Relaxed crystal structures

LiInTeSe (I212121), relaxed in r2SCAN+rVV10:
{"group": "I2_12_12_1", "cell": {"a": 6.108, "b": 6.309, "c": 12.072}, "sites": [["Li", "4c", 0, 0.25, 0.1034], ["In", "4c", 0, 0.25, 0.622], ["Te", "4a", 0.7751, 0, 0.25], ["Se", "4b", 0.25, 0.9928, 0]]}

Tl3SrInTe3 (Fmm2), relaxed in r2SCAN+rVV10:
{"group": "Fmm2", "cell": {"a": 12.871, "b": 13.099, "c": 12.49}, "sites": [["In", "8c", 0, 0.1438, 0.152], ["Tl", "8c", 0, 0.1862, 0.8557], ["Tl", "16e", 0.1434, 0.3347, 0.0374], ["Sr", "8d", 0.2519, 0, 0.2839], ["Te", "4a", 0, 0, 0.3473], ["Te", "4a", 0, 0, 0.6875], ["Te", "8d", 0.1597, 0, 0.0331], ["Te", "8b", 0.25, 0.25, 0.2727]]}

Tl3BaInTe3 (Fmm2), relaxed in r2SCAN+rVV10:
{"group": "Fmm2", "cell": {"a": 13.093, "b": 13.314, "c": 12.846}, "sites": [["In", "8c", 0, 0.1376, 0.155], ["Tl", "8c", 0, 0.2034, 0.8475], ["Tl", "16e", 0.1419, 0.3348, 0.0513], ["Ba", "8d", 0.2557, 0, 0.3025], ["Te", "4a", 0, 0, 0.3517], ["Te", "4a", 0, 0, 0.6893], ["Te", "8d", 0.1575, 0, 0.0505], ["Te", "8b", 0.25, 0.25, 0.2702]]}

BaTl3InPo3 (Fmm2), relaxed in r2SCAN+rVV10:
{"group": "Fmm2", "cell": {"a": 13.235, "b": 13.597, "c": 12.862}, "sites": [["In", "8c", 0, 0.1442, 0.155], ["Tl", "8c", 0, 0.1839, 0.8534], ["Tl", "16e", 0.1441, 0.3339, 0.0359], ["Ba", "8d", 0.2526, 0, 0.2826], ["Po", "4a", 0, 0, 0.3534], ["Po", "4a", 0, 0, 0.6772], ["Po", "8d", 0.1533, 0, 0.031], ["Po", "8b", 0.25, 0.25, 0.2683]]}

RbNaIn2Te4 (P4/mcc), relaxed in r2SCAN+rVV10:
{"group": "P4/mcc", "cell": {"a": 8.543, "c": 7.28}, "sites": [["Na", "2a", 0, 0, 0.25], ["Rb", "2c", 0.5, 0.5, 0.25], ["In", "4f", 0, 0.5, 0.25], ["Te", "8m", 0.169, 0.6884, 0]]}

KNaIn2Po4 (P4/mcc), relaxed in r2SCAN+rVV10:
{"group": "P4/mcc", "cell": {"a": 8.631, "c": 7.392}, "sites": [["Na", "2a", 0, 0, 0.25], ["K", "2c", 0.5, 0.5, 0.25], ["In", "4f", 0, 0.5, 0.25], ["Po", "8m", 0.1782, 0.6922, 0]]}

AgInSe2 (Pna21), relaxed in r2SCAN+rVV10:
{"group": "Pna2_1", "cell": {"a": 7.329, "b": 8.593, "c": 7.019}, "sites": [["In", "4a", 0.0773, 0.1263, 0], ["Ag", "4a", 0.094, 0.6242, 0.007], ["Se", "4a", 0.0716, 0.1256, 0.3711], ["Se", "4a", 0.0863, 0.6239, 0.3817]]}

NaInPo2 (Pna21), relaxed in r2SCAN+rVV10:
{"group": "Pna2_1", "cell": {"a": 7.978, "b": 10.695, "c": 7.602}, "sites": [["In", "4a", 0.0742, 0.1263, 0], ["Na", "4a", 0.0891, 0.6098, -0.0364], ["Po", "4a", 0.0299, 0.116, 0.3753], ["Po", "4a", 0.0834, 0.6475, 0.3788]]}

LiAgIn2Po4 (Pc), relaxed in r2SCAN+rVV10:
{"group": "Pn", "cell": {"a": 7.675, "b": 8.038, "c": 9.357, "beta": 89.98}, "sites": [["In", "2a", 0, 0.8278, 0.125], ["In", "2a", 0.5012, 0.6705, 0.8746], ["Ag", "2a", 0.0048, 0.847, 0.6202], ["Li", "2a", 0.5025, 0.6558, 0.3788], ["Po", "2a", 0.378, 0.8215, 0.1349], ["Po", "2a", 0.8789, 0.67, 0.8668], ["Po", "2a", 0.3765, 0.8321, 0.6181], ["Po", "2a", 0.8685, 0.6676, 0.3796]]}

KInPo2 (I4/mcm), relaxed in PBE:
{"group": "I4/mcm", "cell": {"a": 9.013, "c": 7.587}, "sites": [["K", "4a", 0, 0, 0.25], ["In", "4b", 0, 0.5, 0.25], ["Po", "8h", 0.1784, 0.6784, 0]]}
